Relaxed point defects in ZnSnAl2P4 (I-42m)

Each is one defect in a periodic cell, named by the atoms that it adds and removes. Nearby atoms may have rearranged, and its site needn't be the most stable one. Unless it was free, the lattice is the bulk crystal's, which may come from another functional.

One P vacancy (Al12P23Sn6Zn6, charge -3), loosely relaxed in r2SCAN:
47
Lattice="2.783 -8.3491 -5.5578 2.783 8.3491 -5.5578 8.3491 -2.783 5.5578" pbc="T T T"
Al 5.885 2.09 -8.661
Al 5.57 -2.781 -8.338
P 4.175 -4.142 -7.019
P 7.027 -1.429 -7.008
P 4.161 1.401 -7.035
Zn 8.361 -2.777 -5.563
Zn 2.842 2.784 -5.605
Zn 2.806 -2.869 -5.542
Sn 5.535 -0.053 -5.538
Sn 5.37 -5.84 -5.367
Zn 2.81 -7.926 -5.24
P 7.024 -4.133 -4.181
P 4.147 4.15 -4.152
P 12.601 -4.095 -4.134
P 4.094 -1.488 -4.061
P 9.722 -1.448 -4.112
P 7.021 1.438 -4.123
Al 5.259 -7.997 -2.759
Al 8.312 -5.552 -2.802
Al 5.578 -2.886 -2.794
Al 11.142 -2.823 -2.76
Al 2.779 0.014 -2.753
Al 8.354 -0.011 -2.793
Al 5.562 2.791 -2.804
P 4.196 -4.394 -1.585
P 9.795 -9.763 -1.485
P 6.881 -1.357 -1.456
P 9.813 1.347 -1.47
P 4.229 1.379 -1.488
P 6.914 4.254 -1.484
P 6.918 -6.895 -1.419
P 9.799 -4.276 -1.431
P 1.27 -1.194 -1.345
Sn 2.829 -2.776 -0.111
Sn 8.421 -8.29 0.024
Zn 5.571 -5.53 -0.022
Sn 8.358 -2.785 -0.013
Zn 5.501 0.005 -0.028
Sn 8.358 2.806 -0.006
P 9.819 -1.313 1.411
P 6.877 1.334 1.418
P 6.893 -4.195 1.46
P 4.073 -1.194 1.46
P 9.953 -7.023 1.556
Al 5.509 -2.668 2.741
Al 8.434 -5.531 2.805
Al 8.365 0.044 2.765

One P vacancy (Al12P23Sn6Zn6, charge +1), relaxed in r2SCAN:
47
Lattice="2.783 -8.3491 -5.5578 2.783 8.3491 -5.5578 8.3491 -2.783 5.5578" pbc="T T T"
Al 5.579 -2.848 -8.29
Al 8.529 -0.11 -8.25
Al 5.419 2.992 -8.219
P 7.008 -1.406 -7.04
P 4.142 1.442 -7.042
P 4.167 -4.19 -6.927
Zn 2.841 -2.756 -5.624
Zn 8.328 -2.813 -5.584
Sn 11.107 -0.014 -5.567
Zn 2.795 2.803 -5.572
Sn 5.589 0.025 -5.54
Zn 8.325 2.778 -5.541
Sn 5.561 5.556 -5.537
Sn 5.335 -5.823 -5.276
P 6.967 -4.16 -4.168
P 12.613 -4.134 -4.073
P 9.661 -1.456 -4.131
P 4.13 -1.434 -4.125
P 7.006 1.474 -4.077
P 4.127 4.104 -4.102
Al 8.363 -5.518 -2.827
Al 5.61 -2.772 -2.826
Al 11.126 -2.773 -2.812
Al 2.833 0.041 -2.784
Al 8.356 0.01 -2.783
Al 5.53 2.774 -2.715
P 9.795 -9.761 -1.479
P 6.908 -6.853 -1.461
P 4.263 -4.208 -1.459
P 9.817 -4.217 -1.472
P 1.386 -1.351 -1.484
P 6.923 -1.335 -1.465
P 9.819 1.347 -1.465
P 6.918 4.238 -1.454
P 4.176 1.364 -1.369
Zn 10.922 5.333 -0.229
Zn 5.611 0.041 -0.062
Sn 8.379 -2.767 -0.018
Sn 8.359 2.781 -0.007
P 9.802 -6.858 1.364
P 6.912 -4.219 1.416
P 4.286 -1.325 1.384
P 9.826 -1.321 1.432
P 6.92 1.342 1.445
Al 8.346 -5.554 2.753
Al 5.578 -2.794 2.765
Al 8.403 0.036 2.774

One P vacancy (Al12P23Sn6Zn6, charge -1), loosely relaxed in r2SCAN:
47
Lattice="2.783 -8.3491 -5.5578 2.783 8.3491 -5.5578 8.3491 -2.783 5.5578" pbc="T T T"
Al 5.607 -2.758 -8.325
Al 8.006 0.345 -8.236
Al 5.904 2.424 -8.232
P 4.151 -4.087 -7.069
P 7.027 -1.43 -6.968
P 4.136 1.429 -6.957
Zn 2.814 2.812 -5.551
Sn 5.273 -5.845 -5.522
Zn 8.297 -2.849 -5.528
Sn 5.545 -0.052 -5.506
Sn 11.14 0 -5.518
P 6.905 -4.231 -4.181
P 12.648 -4.045 -4.12
P 4.098 -1.508 -4.094
P 9.671 -1.485 -4.088
P 7.037 1.444 -4.112
P 4.151 4.159 -4.118
Al 8.317 -5.544 -2.817
Al 5.588 -2.844 -2.792
Al 2.845 0.031 -2.813
Al 8.345 -0.005 -2.768
Al 5.587 2.794 -2.793
Al 11.148 -2.779 -2.748
P 9.783 -9.712 -1.518
P 1.396 -1.353 -1.511
P 9.83 1.343 -1.462
P 4.247 1.378 -1.502
P 6.915 4.28 -1.474
P 6.927 -6.873 -1.413
P 9.798 -4.256 -1.449
P 4.27 -4.237 -1.399
P 6.883 -1.346 -1.444
Zn 10.98 5.429 -0.284
Zn 11.14 -5.643 -0.02
Zn 5.625 -5.537 0.043
Sn 8.361 -2.779 -0.011
Sn 2.831 -2.737 0.016
Zn 5.52 0.037 -0.03
Sn 8.381 2.835 -0.037
P 9.815 -1.318 1.426
P 6.909 1.382 1.391
P 9.984 -7.093 1.5
P 6.936 -4.197 1.496
P 4.071 -1.12 1.497
Al 8.45 -5.643 2.735
Al 5.501 -2.666 2.737
Al 8.385 0.085 2.72

One P vacancy (Al12P23Sn6Zn6, charge -2, atomic moments summing to 0.4 μB), relaxed in r2SCAN:
47
Lattice="2.783 -8.3491 -5.5578 2.783 8.3491 -5.5578 8.3491 -2.783 5.5578" pbc="T T T"
Al 5.905 2.315 -8.363
Al 5.578 -2.757 -8.338
Al 7.993 0.349 -8.29
P 4.152 -4.118 -7.058
P 7.018 -1.422 -6.994
P 4.138 1.421 -6.978
Zn 2.791 -2.869 -5.575
Zn 2.814 2.807 -5.563
Zn 2.882 -8.173 -5.538
Sn 5.276 -5.869 -5.468
Zn 8.32 -2.809 -5.547
Sn 5.54 -0.054 -5.516
P 6.953 -4.187 -4.193
P 12.654 -4.034 -4.147
P 4.094 -1.509 -4.09
P 9.691 -1.469 -4.1
P 7.026 1.44 -4.111
P 4.146 4.16 -4.127
Al 8.303 -5.554 -2.821
Al 5.588 -2.863 -2.8
Al 11.155 -2.799 -2.763
Al 2.814 0.009 -2.796
Al 8.347 -0.01 -2.773
Al 5.57 2.793 -2.791
P 9.81 -9.754 -1.491
P 4.241 -4.296 -1.466
P 9.795 -4.268 -1.454
P 9.817 1.347 -1.463
P 4.225 1.372 -1.501
P 6.913 4.27 -1.477
P 6.913 -6.89 -1.42
P 6.874 -1.351 -1.447
P 1.339 -1.292 -1.45
Sn 8.386 -8.338 0.019
Zn 5.603 -5.54 0.021
Sn 2.826 -2.752 -0.038
Sn 8.358 -2.787 -0.019
Zn 5.492 0.02 -0.029
Sn 8.379 2.838 -0.011
P 9.809 -1.322 1.42
P 6.883 1.355 1.395
P 9.978 -7.081 1.516
P 6.927 -4.206 1.482
P 4.058 -1.152 1.489
Al 8.356 0.062 2.735
Al 8.452 -5.609 2.768
Al 5.515 -2.672 2.752

One Zn vacancy (Al12P24Sn6Zn5, charge -2), relaxed in r2SCAN:
47
Lattice="2.783 -8.3491 -5.5578 2.783 8.3491 -5.5578 8.3491 -2.783 5.5578" pbc="T T T"
Al 5.516 -2.757 -8.358
P 4.123 -4.149 -7.01
P 7.026 -1.457 -7.018
P 4.122 1.451 -7.006
Zn 2.786 -2.815 -5.564
Zn 8.369 -2.777 -5.556
Sn 5.58 -0.006 -5.57
Sn 5.508 -5.627 -5.505
Zn 2.788 2.788 -5.547
P 4.038 -7.106 -4.169
P 12.662 -4.045 -4.156
P 7.019 -4.124 -4.123
P 4.123 -1.451 -4.117
P 9.715 -1.443 -4.105
P 7.016 1.456 -4.099
P 4.124 4.14 -4.107
Al 5.531 -8.301 -2.812
Al 2.837 -5.611 -2.816
Al 8.344 -5.581 -2.782
Al 5.566 -2.8 -2.781
Al 11.179 -2.831 -2.806
Al 2.741 -0.054 -2.754
Al 8.372 0.005 -2.776
Al 5.559 2.798 -2.764
P 9.797 -4.234 -1.45
P 6.902 -1.332 -1.451
P 4.205 1.336 -1.459
P 6.926 4.239 -1.45
P 9.86 -9.875 -1.404
P 6.902 -6.909 -1.434
P 4.227 -4.237 -1.439
P 1.266 -1.271 -1.402
P 9.805 1.358 -1.442
Sn 8.41 -8.395 -0.056
Sn 2.739 -2.732 -0.057
Zn 5.582 -5.554 0.006
Sn 8.349 -2.791 0.009
Zn 5.537 0.004 -0.001
Sn 8.398 2.838 0.055
P 4.204 -1.334 1.443
P 6.903 1.333 1.431
P 9.802 -6.925 1.451
P 6.901 -4.23 1.469
P 9.796 -1.333 1.456
Al 8.41 -5.538 2.801
Al 5.592 -2.722 2.795
Al 8.292 -0.04 2.809

One Zn vacancy (Al12P24Sn6Zn5, charge -1, atomic moments summing to 0.5 μB), relaxed in r2SCAN:
47
Lattice="2.783 -8.3491 -5.5578 2.783 8.3491 -5.5578 8.3491 -2.783 5.5578" pbc="T T T"
Al 5.517 -2.742 -8.358
P 4.137 -4.133 -7
P 7.024 -1.459 -7.01
P 4.126 1.447 -7.011
Zn 2.786 -2.812 -5.561
Sn 5.573 -0.008 -5.567
Zn 2.802 2.8 -5.571
Zn 8.344 2.776 -5.554
Sn 5.517 -5.617 -5.495
Zn 8.359 -2.782 -5.548
P 4.036 -7.108 -4.183
P 12.668 -4.033 -4.179
P 7.022 -4.124 -4.109
P 4.12 -1.457 -4.113
P 9.707 -1.459 -4.092
P 7.011 1.451 -4.099
P 4.113 4.138 -4.1
Al 5.518 -8.306 -2.8
Al 2.841 -5.621 -2.806
Al 8.352 -5.581 -2.771
Al 5.569 -2.793 -2.774
Al 11.187 -2.839 -2.8
Al 2.766 -0.01 -2.777
Al 8.364 0.004 -2.773
Al 5.559 2.795 -2.762
P 9.83 -9.839 -1.476
P 1.282 -1.281 -1.461
P 6.911 -6.927 -1.434
P 4.213 -4.223 -1.437
P 9.804 -4.238 -1.446
P 6.902 -1.331 -1.445
P 4.21 1.344 -1.447
P 9.792 1.355 -1.441
P 6.914 4.226 -1.434
Sn 8.405 -8.395 0.007
Sn 8.354 -2.789 0.003
Sn 2.734 -2.727 -0.009
Zn 5.543 0.003 -0.001
Sn 8.397 2.829 0.067
P 6.894 -4.243 1.443
P 9.813 -1.322 1.431
P 6.897 1.324 1.441
P 9.82 -6.918 1.467
P 4.213 -1.318 1.457
Al 8.364 -5.558 2.784
Al 5.565 -2.784 2.777
Al 8.354 -0.009 2.786

One Al vacancy (Al11P24Sn6Zn6, charge -3), relaxed in r2SCAN:
47
Lattice="2.783 -8.3491 -5.5578 2.783 8.3491 -5.5578 8.3491 -2.783 5.5578" pbc="T T T"
Al 5.575 -2.801 -8.336
P 4.183 1.505 -7.1
P 4.135 -4.134 -6.975
P 7.002 -1.436 -7.012
Sn 5.469 0.03 -5.616
Zn 2.837 2.717 -5.621
Zn 2.868 -8.31 -5.504
Sn 5.524 -5.663 -5.491
Zn 8.324 -2.766 -5.549
P 7.009 1.44 -4.15
P 6.994 -4.117 -4.112
P 12.585 -4.107 -4.094
P 4.13 -1.479 -4.094
P 9.702 -1.442 -4.12
P 4.14 4.131 -4.144
P 4.051 -6.944 -4.018
Al 5.513 -8.315 -2.856
Al 8.308 -5.572 -2.774
Al 2.79 -0.029 -2.78
Al 8.36 0.014 -2.807
Al 5.578 2.783 -2.812
Al 5.528 -2.831 -2.699
Al 11.158 -2.741 -2.709
P 6.862 -6.915 -1.467
P 4.156 -4.306 -1.547
P 9.784 -4.248 -1.464
P 6.926 -1.323 -1.457
P 4.249 1.339 -1.473
P 9.813 1.347 -1.466
P 9.786 -9.775 -1.396
P 1.333 -1.347 -1.448
P 6.903 4.238 -1.443
Zn 5.519 -5.492 -0.067
Sn 2.878 -2.818 -0.08
Sn 8.352 -2.795 0.004
Zn 5.56 -0.014 -0.003
Sn 8.372 2.782 0.003
Sn 8.379 -8.233 0.059
Zn 11.061 -5.615 0.061
P 9.848 -6.958 1.542
P 6.881 -4.213 1.465
P 4.231 -1.332 1.465
P 9.799 -1.328 1.458
P 6.902 1.334 1.456
Al 8.394 -5.583 2.7
Al 5.578 -2.747 2.796
Al 8.35 -0.006 2.815

One Al vacancy (Al11P24Sn6Zn6, charge -2, atomic moments summing to 0.5 μB), relaxed in r2SCAN:
47
Lattice="2.783 -8.3491 -5.5578 2.783 8.3491 -5.5578 8.3491 -2.783 5.5578" pbc="T T T"
Al 5.587 -2.793 -8.349
P 4.177 1.52 -7.117
P 4.153 -4.132 -6.995
P 6.998 -1.432 -7.004
Sn 5.476 0.054 -5.625
Zn 2.838 2.707 -5.609
Zn 2.836 -8.33 -5.515
Sn 5.541 -5.65 -5.507
Zn 2.792 -2.793 -5.539
Zn 8.323 -2.773 -5.548
P 4.051 -6.96 -4.062
P 6.998 -4.118 -4.107
P 12.579 -4.108 -4.093
P 4.15 -1.456 -4.095
P 9.694 -1.46 -4.106
P 7.011 1.44 -4.147
P 4.139 4.125 -4.144
Al 5.507 -8.315 -2.825
Al 8.312 -5.581 -2.775
Al 2.792 -0.022 -2.78
Al 8.354 0.01 -2.802
Al 5.577 2.783 -2.81
Al 5.537 -2.821 -2.703
Al 11.163 -2.754 -2.697
P 4.138 -4.286 -1.562
P 9.775 -4.257 -1.452
P 4.252 1.336 -1.472
P 9.791 -9.794 -1.417
P 6.862 -6.907 -1.447
P 1.35 -1.342 -1.429
P 6.923 -1.324 -1.448
P 9.8 1.329 -1.441
P 6.898 4.234 -1.44
Zn 5.501 -5.503 -0.063
Sn 8.362 -8.302 0.038
Sn 2.88 -2.813 -0.049
Sn 8.354 -2.79 0.01
Zn 5.559 -0.01 0.003
Sn 8.362 2.785 0.01
P 6.889 -4.242 1.449
P 9.823 -6.878 1.457
P 4.237 -1.321 1.476
P 9.798 -1.33 1.464
P 6.9 1.332 1.457
Al 8.373 -5.58 2.789
Al 5.572 -2.77 2.794
Al 8.351 -0.001 2.806

One Sn vacancy (Al12P24Sn5Zn6, charge -4), relaxed in r2SCAN:
47
Lattice="2.783 -8.3491 -5.5578 2.783 8.3491 -5.5578 8.3491 -2.783 5.5578" pbc="T T T"
Zn 5.563 -0.001 -11.082
Al 5.694 -2.718 -8.295
Al 8.28 -0.105 -8.285
Al 5.457 2.722 -8.274
P 4.142 -4.086 -7.02
P 6.896 -1.323 -6.936
P 4.236 1.326 -6.932
Sn 5.567 -5.569 -5.558
Zn 8.253 -2.686 -5.643
Zn 2.886 2.694 -5.64
Sn 5.571 5.518 -5.561
Zn 2.865 -2.677 -5.497
Sn 11.097 0.014 -5.527
Zn 8.256 2.678 -5.477
P 4.242 -1.323 -4.193
P 6.885 1.304 -4.206
P 4.118 -7.005 -4.085
P 6.999 -4.092 -4.104
P 12.574 -4.112 -4.073
P 9.637 -1.45 -4.115
P 4.124 4.079 -4.105
Al 8.286 0.099 -2.854
Al 5.675 2.711 -2.857
Al 8.335 -5.545 -2.775
Al 5.452 -2.724 -2.83
Al 2.858 -0.103 -2.838
Al 11.136 2.768 -2.769
Al 8.341 5.553 -2.783
Al 11.188 -2.65 -2.735
P 6.886 -6.912 -1.469
P 4.236 -4.273 -1.457
P 9.816 -4.203 -1.477
P 6.917 -1.342 -1.479
P 4.23 1.346 -1.475
P 9.789 -9.782 -1.445
P 1.33 -1.33 -1.429
P 9.814 1.306 -1.43
P 6.878 4.248 -1.432
Sn 8.363 -2.77 -0.006
Zn 5.58 0 -0.045
Sn 8.384 2.813 -0.027
P 9.818 -6.868 1.42
P 6.904 -4.244 1.438
P 4.251 -1.328 1.424
P 6.915 1.352 1.439
P 9.827 -1.339 1.462
Al 8.38 0.01 2.78

One Sn vacancy (Al12P24Sn5Zn6, charge -3, atomic moments summing to 0.5 μB), relaxed in r2SCAN:
47
Lattice="2.783 -8.3491 -5.5578 2.783 8.3491 -5.5578 8.3491 -2.783 5.5578" pbc="T T T"
Zn 5.562 0 -11.094
Al 5.637 -2.738 -8.319
Al 8.305 -0.054 -8.315
Al 5.536 2.752 -8.311
P 4.129 -4.086 -7.016
P 6.901 -1.325 -6.988
P 4.204 1.363 -7.007
Sn 5.585 -5.557 -5.58
Zn 8.24 -2.671 -5.588
Zn 2.891 2.681 -5.56
Sn 5.57 5.527 -5.561
Zn 2.867 -2.688 -5.478
Sn 11.108 0.011 -5.535
Zn 8.265 2.687 -5.469
P 4.245 -1.315 -4.206
P 6.891 1.314 -4.204
P 4.133 -6.999 -4.116
P 6.991 -4.089 -4.096
P 12.568 -4.124 -4.102
P 9.644 -1.435 -4.1
P 4.141 4.087 -4.086
Al 8.335 -5.549 -2.778
Al 5.455 -2.709 -2.832
Al 11.156 -2.729 -2.765
Al 2.861 -0.109 -2.833
Al 8.278 0.096 -2.839
Al 5.678 2.71 -2.841
Al 11.14 2.768 -2.76
Al 8.341 5.556 -2.779
P 6.888 -6.903 -1.458
P 9.806 -4.224 -1.457
P 6.913 -1.343 -1.471
P 4.235 1.34 -1.479
P 9.791 -9.785 -1.446
P 4.252 -4.258 -1.446
P 1.332 -1.33 -1.427
P 9.834 1.281 -1.426
P 6.861 4.268 -1.423
Sn 8.354 -2.773 0.002
Zn 5.574 0 -0.041
Sn 8.366 2.792 -0.036
P 9.814 -6.88 1.435
P 6.904 -4.248 1.45
P 4.248 -1.331 1.43
P 6.908 1.347 1.44
P 9.821 -1.352 1.475
Al 8.373 0.01 2.78

One interstitial P atom (Al12P25Sn6Zn6, charge +1), loosely relaxed in r2SCAN:
49
Lattice="2.783 -8.3491 -5.5578 2.783 8.3491 -5.5578 8.3491 -2.783 5.5578" pbc="T T T"
P 5.069 0.563 -9.945
Al 5.705 -2.848 -8.159
Al 8.492 -0.086 -8.188
Al 5.535 2.822 -8.189
P 4.134 -4.142 -6.953
P 7.107 -1.466 -6.885
P 4.137 1.471 -6.847
Sn 5.572 -5.634 -5.547
Zn 2.813 -2.772 -5.534
Sn 11.206 -0.067 -5.513
Sn 5.644 0.015 -5.491
Zn 2.813 2.835 -5.474
Zn 8.388 -2.827 -5.44
P 6.996 -4.177 -4.064
P 4.193 -1.464 -4.125
P 7.085 1.472 -4.064
P 4.17 4.154 -4.057
P 9.732 -1.468 -4.033
P 4.232 -6.989 -3.788
P 12.618 -4.164 -3.806
Al 2.891 0.024 -2.861
Al 5.635 2.809 -2.751
Al 8.388 -5.571 -2.748
Al 5.582 -2.793 -2.741
Al 8.4 0.012 -2.74
Al 11.127 -2.739 -2.599
P 9.625 -9.56 -1.854
P 1.453 -1.415 -1.658
P 4.277 1.341 -1.461
P 6.975 -6.907 -1.381
P 4.226 -4.176 -1.373
P 9.786 -4.233 -1.372
P 6.935 -1.328 -1.443
P 9.879 1.356 -1.434
P 6.944 4.314 -1.442
Sn 8.466 2.897 -0.059
Zn 5.579 -5.566 -0.021
Sn 8.347 -2.769 0.034
Sn 2.766 -2.718 0.027
Zn 5.654 0.059 -0.021
P 9.872 -6.941 1.435
P 6.903 -4.251 1.431
P 4.239 -1.262 1.377
P 6.991 1.473 1.371
P 9.833 -1.322 1.45
Al 5.501 -2.788 2.625
Al 8.425 0.131 2.645
Al 8.37 -5.626 2.678
Zn 8.325 -2.676 4.577

One interstitial P atom (Al12P25Sn6Zn6, charge +3), loosely relaxed in r2SCAN:
49
Lattice="2.783 -8.3491 -5.5578 2.783 8.3491 -5.5578 8.3491 -2.783 5.5578" pbc="T T T"
Al 5.6 -2.759 -8.342
Al 5.536 2.778 -8.337
Al 8.275 0.071 -8.238
P 7.006 -1.447 -6.984
P 4.131 1.425 -7.023
P 4.193 -4.032 -6.911
Zn 8.32 -2.773 -5.55
Sn 5.55 -0.004 -5.551
Zn 2.875 2.793 -5.592
Sn 5.571 -5.524 -5.477
Zn 2.77 -2.744 -5.52
Sn 11.061 0.065 -5.538
Zn 8.295 2.799 -5.537
Zn 2.914 8.131 -5.41
P 9.688 -1.477 -4.152
P 4.086 -7.007 -4.119
P 12.502 -4.174 -4.104
P 7.05 -4.109 -4.084
P 4.126 -1.445 -4.089
P 7.001 1.447 -4.115
P 4.157 4.188 -4.145
Al 8.4 0.014 -2.865
Al 5.563 -2.801 -2.811
Al 11.103 -2.777 -2.764
Al 2.78 -0.009 -2.814
Al 11.14 2.734 -2.8
Al 5.552 2.794 -2.847
Al 8.282 5.251 -2.686
Al 8.292 -5.486 -2.643
P 9.606 -9.638 -1.71
P 4.253 -4.242 -1.478
P 7.02 -1.4 -1.548
P 1.32 -1.326 -1.499
P 9.835 1.273 -1.471
P 4.124 1.444 -1.511
P 6.842 -6.85 -1.41
P 9.804 -4.2 -1.388
P 6.81 4.109 -1.344
Zn 5.667 0.134 -0.57
Sn 2.812 -2.779 -0.103
Sn 8.375 2.677 -0.056
Sn 8.362 -2.761 0.076
P 9.813 -6.909 1.426
P 6.907 -4.289 1.447
P 9.889 -1.302 1.418
P 4.178 -1.415 1.681
P 6.312 -0.785 1.716
P 6.946 1.359 1.68
Al 8.64 0.034 2.868

One interstitial P atom (Al12P25Sn6Zn6, charge -1), loosely relaxed in r2SCAN:
49
Lattice="2.783 -8.3491 -5.5578 2.783 8.3491 -5.5578 8.3491 -2.783 5.5578" pbc="T T T"
P 4.811 -0.782 -9.354
Al 5.616 -2.681 -8.258
Al 8.337 -0.019 -8.292
Al 5.543 2.749 -8.306
P 4.156 -4.099 -6.985
P 7.115 -1.465 -6.858
P 4.093 1.521 -6.872
Sn 5.492 5.511 -5.553
Sn 5.574 -5.542 -5.501
Zn 2.79 -2.793 -5.537
Zn 8.406 -2.835 -5.461
Sn 5.565 -0.009 -5.534
Sn 11.125 -0.027 -5.539
Zn 8.317 2.744 -5.549
P 4.149 -7.007 -4.085
P 7.058 -4.137 -4.051
P 4.121 -1.458 -4.08
P 9.75 -1.517 -4.073
P 6.995 1.428 -4.075
P 4.01 4.147 -4.082
P 11.59 -5.073 -3.676
Al 8.41 -5.589 -2.775
Al 5.571 -2.815 -2.761
Al 8.344 -0.083 -2.809
Al 2.762 -0.001 -2.792
Al 11.093 2.744 -2.806
Al 5.479 2.776 -2.817
Al 8.308 5.549 -2.782
Al 11.228 -2.763 -2.709
P 9.771 -9.766 -1.499
P 1.326 -1.381 -1.503
P 9.779 1.257 -1.51
P 6.802 4.226 -1.51
P 6.916 -6.904 -1.427
P 4.21 -4.25 -1.433
P 9.81 -4.204 -1.409
P 6.891 -1.379 -1.432
P 4.187 1.325 -1.443
Zn 0.099 0.104 -0.179
Sn 8.056 2.519 -0.23
Zn 5.413 -0.146 -0.06
Sn 8.317 -2.83 0.057
Zn 11.053 0.026 0.068
P 6.688 1.14 1.392
P 9.8 -6.923 1.452
P 6.834 -4.264 1.479
P 4.139 -1.403 1.454
P 9.746 -1.332 1.477
Al 8.329 0.078 2.744

One interstitial P atom (Al12P25Sn6Zn6, charge -3), loosely relaxed in r2SCAN:
49
Lattice="2.783 -8.3491 -5.5578 2.783 8.3491 -5.5578 8.3491 -2.783 5.5578" pbc="T T T"
Al 5.54 -2.71 -8.423
P 7.106 -1.379 -7.091
P 4.108 1.472 -7.009
P 4.504 -3.723 -6.548
Zn 8.403 -2.749 -5.646
Sn 5.602 0.006 -5.621
Sn 5.708 -5.577 -5.484
Zn 8.307 2.823 -5.516
Sn 5.68 5.565 -5.373
Zn 2.787 -2.695 -5.346
P 12.711 -3.939 -4.2
P 3.951 4.078 -4.162
P 4.191 -6.987 -4.106
P 7.186 -4.127 -4.101
P 9.714 -1.427 -4.133
P 6.972 1.476 -4.117
P 4.182 -1.351 -4.044
Al 5.605 -2.857 -2.853
Al 5.497 2.894 -2.866
P 11.648 -6.624 -2.788
Al 8.436 -5.682 -2.798
Al 2.811 -5.559 -2.782
Al 11.215 -2.784 -2.843
Al 2.693 0 -2.818
Al 8.382 0.049 -2.829
Al 5.677 -8.23 -2.745
Al 11.094 2.79 -2.733
P 6.972 -1.41 -1.594
P 4.132 1.411 -1.614
P 6.891 4.264 -1.557
P 9.937 -4.377 -1.537
P 4.255 -4.238 -1.497
P 1.409 -1.403 -1.453
P 9.82 -9.899 -1.392
P 9.718 1.394 -1.441
P 6.916 -6.806 -1.336
Zn 5.485 -0.048 -0.512
Sn 8.365 -2.932 -0.14
Zn 0.169 0.018 -0.055
Sn 8.398 -8.347 -0.026
Zn 11.012 0.004 -0.049
Sn 8.222 2.765 0.231
P 9.707 -1.452 1.324
P 6.883 -4.206 1.448
P 9.785 -6.889 1.485
P 4.566 -0.94 1.518
P 6.135 0.739 1.546
Al 7.997 -0.313 2.471
Al 5.537 -2.733 2.753

One interstitial P atom (Al12P25Sn6Zn6, charge +2, atomic moments summing to 0.5 μB), loosely relaxed in r2SCAN:
49
Lattice="2.783 -8.3491 -5.5578 2.783 8.3491 -5.5578 8.3491 -2.783 5.5578" pbc="T T T"
P 4.973 0.637 -9.922
Al 5.713 -2.833 -8.194
Al 8.471 -0.089 -8.212
Al 5.548 2.866 -8.186
P 4.137 -4.114 -6.97
P 7.099 -1.461 -6.903
P 4.149 1.467 -6.888
Sn 5.586 -5.588 -5.574
Zn 2.814 -2.765 -5.538
Zn 8.372 -2.827 -5.46
Sn 5.645 0.015 -5.5
Sn 11.142 -0.009 -5.496
Zn 2.81 2.827 -5.498
P 7 -4.169 -4.063
P 4.194 -1.464 -4.132
P 7.077 1.473 -4.066
P 4.169 4.137 -4.069
P 9.705 -1.466 -4.049
P 4.199 -7.003 -3.857
P 12.61 -4.154 -3.863
Al 2.906 0.022 -2.858
Al 8.384 -5.57 -2.752
Al 5.625 2.797 -2.75
Al 5.594 -2.777 -2.747
Al 8.385 0.012 -2.741
Al 11.094 -2.733 -2.612
P 9.647 -9.581 -1.743
P 1.504 -1.45 -1.635
P 6.942 -6.889 -1.405
P 4.267 -4.187 -1.375
P 9.789 -4.242 -1.382
P 6.937 -1.326 -1.435
P 4.274 1.337 -1.445
P 9.872 1.353 -1.436
P 6.929 4.297 -1.433
Sn 8.427 2.858 -0.069
Zn 5.593 -5.562 0.016
Sn 8.357 -2.767 0.028
Zn 5.657 0.056 -0.018
Sn 2.819 -2.757 0.056
P 9.867 -6.927 1.433
P 4.277 -1.263 1.403
P 9.845 -1.331 1.449
P 6.983 1.441 1.403
P 6.926 -4.238 1.452
Al 8.377 -5.622 2.698
Al 5.52 -2.805 2.67
Al 8.448 0.111 2.666
Zn 8.38 -2.736 4.593

One interstitial P atom (Al12P25Sn6Zn6, charge -2, atomic moments summing to 0.4 μB), loosely relaxed in r2SCAN:
49
Lattice="2.783 -8.3491 -5.5578 2.783 8.3491 -5.5578 8.3491 -2.783 5.5578" pbc="T T T"
P 4.755 -0.85 -9.405
Al 5.593 -2.696 -8.281
Al 8.343 -0.032 -8.289
Al 5.533 2.757 -8.31
P 4.163 -4.091 -6.972
P 7.114 -1.485 -6.875
P 4.079 1.515 -6.896
Sn 5.576 -0.001 -5.556
Sn 5.483 5.507 -5.552
Sn 5.582 -5.526 -5.481
Zn 2.807 -2.774 -5.537
Zn 8.405 -2.815 -5.454
Sn 11.13 -0.037 -5.548
Zn 8.298 2.746 -5.523
P 4.153 -7.007 -4.075
P 9.748 -1.514 -4.068
P 4.136 -1.439 -4.067
P 6.995 1.429 -4.05
P 4.012 4.129 -4.081
P 7.068 -4.125 -4.028
P 11.534 -5.149 -3.794
Al 8.381 -0.053 -2.783
Al 2.782 0.024 -2.787
Al 11.123 2.744 -2.816
Al 5.511 2.812 -2.79
Al 8.311 5.572 -2.783
Al 8.396 -5.6 -2.732
Al 5.577 -2.795 -2.747
Al 11.221 -2.806 -2.737
P 9.797 -9.781 -1.486
P 1.348 -1.368 -1.514
P 9.874 1.249 -1.53
P 6.79 4.316 -1.521
P 6.885 -6.904 -1.398
P 4.21 -4.246 -1.432
P 9.813 -4.206 -1.399
P 6.907 -1.355 -1.42
P 4.199 1.356 -1.431
Sn 7.906 2.369 -0.352
Zn 0.115 0.09 -0.163
Zn 5.414 -0.132 -0.056
Sn 8.333 -2.81 0.063
Zn 11.072 0.021 0.06
P 9.818 -6.914 1.423
P 4.14 -1.398 1.431
P 6.848 -4.251 1.484
P 9.75 -1.308 1.491
P 6.621 1.098 1.515
Al 8.322 0.099 2.771
